Relaxed structures: P-3m1 PtSe2(0001) on Fddd Sc2Se3(001)

10 cells of PtSe2(0001) on 3 of Sc2Se3(001), with [1-100] along [110]; the film is strained by +2.9% and +0.9% in the plane and −2.7% along its normal. The learned potential PET-MAD placed the film on the substrate, for up to three pairs of terminations. DFT then relaxed up to 6 Å on each side of the interface, with the rest of the substrate held and the rest of the film rigid, and the same atoms of each slab alone.

The interface (30 Pt, 48 Sc and 132 Se atoms), relaxed in r2SCAN+rVV10:
210
Lattice="6.6451 0 0 -0.054 18.814 0 0 0 50.4" pbc="T T F"
Se 2.344 1.654 6.875
Se 6.494 4.615 6.873
Se 4.541 7.925 6.875
Se 2.046 10.886 6.873
Se 0.093 14.196 6.875
Se 4.243 17.157 6.873
Sc 4.418 3.141 7.246
Sc 6.615 9.412 7.246
Sc 2.167 15.684 7.246
Sc 3.322 0.005 8.741
Sc 1.096 3.138 8.731
Sc 5.519 6.277 8.741
Sc 3.293 9.409 8.731
Sc 1.071 12.548 8.741
Sc 5.49 15.681 8.731
Se 5.552 1.521 8.881
Se 3.286 4.755 8.883
Se 1.104 7.792 8.881
Se 5.483 11.027 8.883
Se 3.301 14.064 8.881
Se 1.035 17.298 8.883
Se 2.226 1.606 10.691
Se 6.619 4.666 10.691
Se 4.423 7.877 10.691
Se 2.171 10.938 10.691
Se -0.025 14.148 10.691
Se 4.369 17.209 10.691
Sc 4.42 3.136 10.784
Sc 6.617 9.408 10.784
Sc 2.169 15.679 10.784
Sc 1.099 3.136 12.639
Sc 3.296 9.407 12.639
Sc 5.493 15.678 12.639
Se 5.53 1.603 12.663
Se 3.312 4.668 12.663
Se 1.082 7.875 12.663
Se 5.509 10.939 12.663
Se 3.279 14.146 12.663
Se 1.061 17.211 12.663
Sc 0 0 14.522
Se 2.2 1.583 14.55
Se -0.002 4.688 14.55
Sc 2.197 6.271 14.522
Se 4.396 7.855 14.55
Se 2.195 10.959 14.55
Sc 4.394 12.543 14.522
Se 6.593 14.126 14.55
Se 4.392 17.231 14.55
Sc 4.421 3.136 14.577
Sc -0.027 9.407 14.577
Sc 2.17 15.678 14.577
Se 5.566 1.554 16.436
Se 3.276 4.718 16.436
Se 1.118 7.825 16.436
Se 5.473 10.989 16.436
Se 3.315 14.096 16.436
Se 1.025 17.26 16.436
Sc 1.099 3.136 16.46
Sc 3.296 9.407 16.46
Sc 5.493 15.678 16.46
Sc 0 0 18.39
Se 2.178 1.582 18.414
Se 0.019 4.689 18.414
Sc 2.197 6.271 18.39
Se 4.375 7.853 18.414
Se 2.216 10.961 18.414
Sc 4.394 12.543 18.39
Se 6.572 14.125 18.414
Se 4.413 17.232 18.414
Sc 3.322 0 20.273
Se 5.544 1.552 20.3
Sc 1.099 3.136 20.328
Se 3.298 4.719 20.3
Sc 5.52 6.271 20.273
Se 1.096 7.824 20.3
Sc 3.296 9.407 20.328
Se 5.495 10.99 20.3
Sc 1.071 12.543 20.273
Se 3.293 14.095 20.3
Sc 5.493 15.678 20.328
Se 1.047 17.262 20.3
Sc 0 0 22.21
Se 2.213 1.532 22.187
Se 6.629 4.739 22.187
Sc 2.197 6.271 22.21
Se 4.41 7.804 22.187
Se 2.181 11.01 22.187
Sc 4.394 12.543 22.21
Se -0.038 14.075 22.187
Se 4.378 17.282 22.187
Sc 3.325 0.001 24.09
Se 5.527 1.53 24.144
Se 3.335 4.742 24.134
Sc 5.535 6.282 24.082
Se 1.082 7.822 24.121
Se 5.505 11.002 24.13
Sc 1.058 12.537 24.084
Se 3.257 14.078 24.128
Se 1.071 17.28 24.141
Se 2.21 1.592 26.037
Sc 4.43 3.145 26.041
Se 0.024 4.688 26.016
Sc 2.23 6.311 26.043
Se 4.443 7.855 26.037
Sc 6.616 9.416 26.047
Se 2.143 10.979 26.047
Sc 4.357 12.523 26.041
Se 6.57 14.135 26.01
Sc 2.166 15.674 26.039
Se 4.38 17.225 26.044
Sc -0.053 18.804 26.075
Sc 3.316 0.013 27.769
Sc 5.612 6.265 27.756
Sc 0.983 12.583 27.768
Se 5.426 1.508 27.882
Se 3.458 4.818 27.866
Se 1.04 7.836 27.878
Se 5.541 11.019 27.905
Se 3.147 14.014 27.871
Se 1.184 17.281 27.904
Se 3.15 11.434 30.532
Se 6.537 13.361 30.527
Se 3.188 7.647 30.634
Se 6.49 9.526 30.613
Se 3.199 0.176 30.732
Se 6.456 5.789 30.669
Se 3.156 15.308 30.665
Se 6.418 17.126 30.733
Se 6.525 2.06 30.787
Se 3.16 3.877 30.787
Pt 0.966 11.447 31.835
Pt 4.269 13.336 31.8
Pt 0.964 7.695 31.913
Pt 4.282 9.566 31.866
Pt 0.952 15.218 31.908
Pt 0.976 0.159 32.016
Pt 4.315 2.044 32.05
Pt 0.974 3.918 32.046
Pt 4.28 5.806 31.982
Pt 4.261 17.09 32.032
Se 2.063 9.592 33.115
Se 5.395 11.468 33.083
Se 2.11 13.317 33.087
Se 2.101 5.844 33.249
Se 5.408 7.728 33.168
Se 5.372 15.166 33.157
Se 5.462 0.154 33.306
Se 2.094 2.053 33.281
Se 5.395 3.938 33.286
Se 2.022 17.057 33.255
Se 3.252 0.177 35.785
Se 6.569 2.058 35.785
Se 3.242 3.94 35.785
Se 6.559 5.821 35.785
Se 3.231 7.703 35.785
Se 6.548 9.584 35.785
Se 3.22 11.465 35.785
Se 6.537 13.347 35.785
Se 3.209 15.228 35.785
Se 6.526 17.11 35.785
Pt 1.045 0.18 37.052
Pt 4.362 2.062 37.052
Pt 1.034 3.943 37.052
Pt 4.351 5.824 37.052
Pt 1.023 7.706 37.052
Pt 4.34 9.587 37.052
Pt 1.012 11.469 37.052
Pt 4.329 13.35 37.052
Pt 1.001 15.231 37.052
Pt 4.318 17.113 37.052
Se 5.484 0.181 38.316
Se 2.156 2.063 38.316
Se 5.474 3.944 38.316
Se 2.146 5.825 38.316
Se 5.463 7.707 38.316
Se 2.135 9.588 38.316
Se 5.452 11.47 38.316
Se 2.124 13.351 38.316
Se 5.441 15.232 38.316
Se 2.113 17.114 38.316
Se 3.305 0.18 40.976
Se 6.623 2.062 40.976
Se 3.295 3.943 40.976
Se 6.612 5.824 40.976
Se 3.284 7.706 40.976
Se 6.601 9.587 40.976
Se 3.273 11.469 40.976
Se 6.59 13.35 40.976
Se 3.262 15.232 40.976
Se 6.579 17.113 40.976
Pt 1.102 0.183 42.227
Pt 4.419 2.065 42.227
Pt 1.091 3.946 42.227
Pt 4.408 5.827 42.227
Pt 1.08 7.709 42.227
Pt 4.397 9.59 42.227
Pt 1.069 11.472 42.227
Pt 4.386 13.353 42.227
Pt 1.058 15.235 42.227
Pt 4.375 17.116 42.227
Se 5.542 0.184 43.495
Se 2.214 2.066 43.495
Se 5.532 3.947 43.495
Se 2.204 5.829 43.495
Se 5.521 7.71 43.495
Se 2.193 9.591 43.495
Se 5.51 11.473 43.495
Se 2.182 13.354 43.495
Se 5.499 15.236 43.495
Se 2.171 17.117 43.495

The strained slab of P-3m1 PtSe2(0001) alone (30 Pt and 60 Se atoms), relaxed in r2SCAN+rVV10:
90
Lattice="6.6451 0 0 -0.054 18.814 0 0 0 25.92" pbc="T T F"
Se 3.198 0.17 6.515
Se 6.515 2.05 6.516
Se 3.186 3.932 6.516
Se 6.504 5.813 6.517
Se 3.177 7.694 6.516
Se 6.494 9.576 6.517
Se 3.166 11.459 6.516
Se 6.483 13.339 6.516
Se 3.154 15.22 6.517
Se 6.472 17.102 6.516
Pt 0.995 0.172 7.784
Pt 4.311 2.053 7.783
Pt 0.983 3.934 7.783
Pt 4.301 5.814 7.784
Pt 0.973 7.696 7.784
Pt 4.289 9.579 7.783
Pt 0.962 11.46 7.784
Pt 4.28 13.342 7.784
Pt 0.951 15.223 7.784
Pt 4.268 17.105 7.783
Se 5.434 0.173 9.034
Se 2.106 2.055 9.035
Se 5.423 3.935 9.035
Se 2.096 5.816 9.035
Se 5.412 7.697 9.033
Se 2.084 9.579 9.034
Se 5.402 11.461 9.034
Se 2.074 13.343 9.033
Se 5.391 15.224 9.035
Se 2.063 17.105 9.034
Se 3.252 0.183 11.696
Se 6.569 2.064 11.696
Se 3.241 3.946 11.696
Se 6.558 5.827 11.696
Se 3.23 7.709 11.696
Se 6.547 9.59 11.696
Se 3.219 11.472 11.696
Se 6.537 13.353 11.696
Se 3.209 15.234 11.696
Se 6.526 17.116 11.696
Pt 1.044 0.186 12.962
Pt 4.361 2.068 12.962
Pt 1.033 3.949 12.962
Pt 4.35 5.83 12.962
Pt 1.022 7.712 12.962
Pt 4.34 9.593 12.962
Pt 1.012 11.475 12.962
Pt 4.329 13.356 12.962
Pt 1.001 15.237 12.962
Pt 4.318 17.119 12.962
Se 5.484 0.187 14.226
Se 2.156 2.069 14.226
Se 5.473 3.95 14.226
Se 2.145 5.832 14.226
Se 5.462 7.713 14.226
Se 2.134 9.594 14.226
Se 5.452 11.476 14.226
Se 2.124 13.357 14.226
Se 5.441 15.239 14.226
Se 2.113 17.12 14.226
Se 3.305 0.186 16.886
Se 6.622 2.068 16.886
Se 3.294 3.949 16.886
Se 6.611 5.831 16.886
Se 3.283 7.712 16.886
Se 6.601 9.594 16.886
Se 3.273 11.475 16.886
Se 6.59 13.356 16.886
Se 3.262 15.238 16.886
Se 6.579 17.119 16.886
Pt 1.101 0.189 18.137
Pt 4.418 2.071 18.137
Pt 1.09 3.952 18.137
Pt 4.407 5.834 18.137
Pt 1.079 7.715 18.137
Pt 4.397 9.596 18.137
Pt 1.069 11.478 18.137
Pt 4.386 13.359 18.137
Pt 1.058 15.241 18.137
Pt 4.375 17.122 18.137
Se 5.542 0.191 19.405
Se 2.214 2.072 19.405
Se 5.531 3.953 19.405
Se 2.203 5.835 19.405
Se 5.52 7.716 19.405
Se 2.192 9.598 19.405
Se 5.509 11.479 19.405
Se 2.182 13.36 19.405
Se 5.499 15.242 19.405
Se 2.171 17.123 19.405
